Relaxed structures: R-3m PtCoO2(0001) on I4/mcm CuAl2(101)

7 cells of PtCoO2(0001) on 2 of CuAl2(101), with [10-10] along [1-1-1]; the film is strained by −0.2% and −4.2% in the plane and +1.0% along its normal. The learned potential PET-MAD placed the film on the substrate, for up to three pairs of terminations. DFT then relaxed up to 6 Å on each side of the interface, with the rest of the substrate held and the rest of the film rigid, and the same atoms of each slab alone.

The interface (28 Al, 14 Co, 14 Cu, 28 O and 14 Pt atoms), relaxed in r2SCAN+rVV10:
98
Lattice="4.8661 0 0 2.3588 9.442 0 0 0 38.4" pbc="T T F"
Al 2.138 3.752 7.418
Al 3.317 8.473 7.418
Cu 1.773 1.366 7.613
Cu 2.953 6.087 7.613
Al 4.228 1.976 7.99
Al 5.408 6.697 7.99
Al 4.152 4.458 9.178
Al 5.332 9.18 9.178
Cu 0.515 0.364 9.534
Cu 1.694 5.085 9.534
Al 1.701 2.562 9.893
Al 2.88 7.283 9.893
Al 4.077 1.953 11.045
Al 5.257 6.674 11.045
Cu 5.334 4.157 11.408
Cu 6.513 8.878 11.408
Al 1.725 0.112 11.732
Al 2.905 4.833 11.732
Al 1.695 2.533 12.918
Al 2.874 7.254 12.918
Cu 4.128 3.224 13.258
Cu 5.307 7.944 13.258
Al 4.208 0.696 13.598
Al 5.388 5.417 13.598
Al 1.689 0.106 14.765
Al 2.866 4.816 14.765
Cu 2.945 2.281 15.106
Cu 4.096 7.007 15.103
Al 5.381 2.947 15.472
Al 6.525 7.695 15.481
Al 5.338 5.39 16.63
Al 4.235 0.675 16.674
Cu 1.769 1.357 16.998
Cu 2.869 6.097 16.998
Al 3.107 3.557 17.267
Al 4.219 8.263 17.279
Al 5.424 2.943 18.787
Cu 1.687 5.023 18.836
Cu 0.719 0.329 18.915
Al 6.474 7.59 18.965
Al 3.147 1.534 19.068
Al 4.082 5.952 19.087
Pt 2.388 3.254 20.779
Pt 4.811 1.879 20.924
Pt 4.892 4.572 20.891
Pt 4.865 7.308 20.937
Pt 2.344 0.518 21.012
Pt 2.44 5.979 20.98
Pt 2.362 8.658 21.016
O 4.839 1.885 23.119
O 2.406 3.233 23.101
O 4.825 4.575 23.1
O 2.387 5.935 23.123
O 4.8 7.289 23.141
O 2.348 8.622 23.149
O 2.42 0.526 23.161
Co 0.814 0.544 24.121
Co 3.24 1.894 24.105
Co 5.668 3.238 24.09
Co 3.224 4.58 24.091
Co 5.641 5.931 24.098
Co 3.197 7.28 24.119
Co 5.616 8.63 24.129
O 4.078 0.551 25.115
O 1.639 1.899 25.106
O 4.068 3.244 25.099
O 1.623 4.588 25.097
O 4.045 5.931 25.104
O 6.461 7.275 25.112
O 4.013 8.636 25.116
Pt 4.078 0.539 27.111
Pt 1.634 1.888 27.111
Pt 4.057 3.237 27.111
Pt 1.613 4.586 27.111
Pt 4.035 5.935 27.111
Pt 6.458 7.284 27.111
Pt 4.014 8.633 27.111
O 4.073 0.535 29.081
O 1.629 1.884 29.081
O 4.052 3.233 29.081
O 1.608 4.582 29.081
O 4.031 5.931 29.081
O 6.453 7.28 29.081
O 4.009 8.629 29.081
Co 2.474 0.539 30.111
Co 4.896 1.888 30.111
Co 2.453 3.237 30.111
Co 4.875 4.586 30.111
Co 2.431 5.935 30.111
Co 4.854 7.284 30.111
Co 2.41 8.632 30.111
O 0.865 0.541 31.011
O 3.288 1.89 31.011
O 0.844 3.239 31.011
O 3.266 4.588 31.011
O 5.689 5.937 31.011
O 3.245 7.286 31.011
O 5.668 8.635 31.011

The strained slab of R-3m PtCoO2(0001) alone (14 Co, 28 O and 14 Pt atoms), relaxed in r2SCAN+rVV10:
56
Lattice="4.8661 0 0 2.3588 9.442 0 0 0 23.04" pbc="T T F"
Pt 2.424 0.544 6.557
Pt 4.846 1.893 6.557
Pt 2.402 3.242 6.557
Pt 4.825 4.591 6.557
Pt 2.381 5.939 6.557
Pt 4.803 7.288 6.557
Pt 2.36 8.637 6.557
O 2.409 0.531 8.63
O 4.832 1.879 8.629
O 2.388 3.228 8.63
O 4.811 4.577 8.629
O 2.367 5.926 8.63
O 4.789 7.275 8.63
O 2.346 8.624 8.629
Co 0.807 0.534 9.619
Co 3.23 1.883 9.618
Co 5.652 3.232 9.618
Co 3.209 4.581 9.618
Co 5.631 5.93 9.618
Co 3.188 7.279 9.619
Co 5.61 8.627 9.618
O 4.071 0.538 10.619
O 1.628 1.887 10.619
O 4.05 3.236 10.619
O 1.606 4.585 10.619
O 4.029 5.934 10.619
O 6.451 7.282 10.619
O 4.008 8.632 10.619
Pt 4.068 0.533 12.627
Pt 1.625 1.882 12.627
Pt 4.047 3.231 12.627
Pt 1.603 4.58 12.627
Pt 4.026 5.929 12.627
Pt 6.448 7.278 12.627
Pt 4.005 8.626 12.627
O 4.064 0.529 14.596
O 1.62 1.878 14.596
O 4.042 3.227 14.596
O 1.599 4.576 14.596
O 4.021 5.925 14.596
O 6.443 7.274 14.596
O 4 8.622 14.596
Co 2.464 0.533 15.627
Co 4.886 1.882 15.627
Co 2.443 3.231 15.627
Co 4.865 4.58 15.627
Co 2.422 5.928 15.627
Co 4.844 7.277 15.627
Co 2.4 8.626 15.627
O 0.856 0.535 16.527
O 3.278 1.884 16.527
O 0.834 3.233 16.527
O 3.257 4.582 16.527
O 5.679 5.931 16.527
O 3.236 7.28 16.527
O 5.658 8.628 16.527
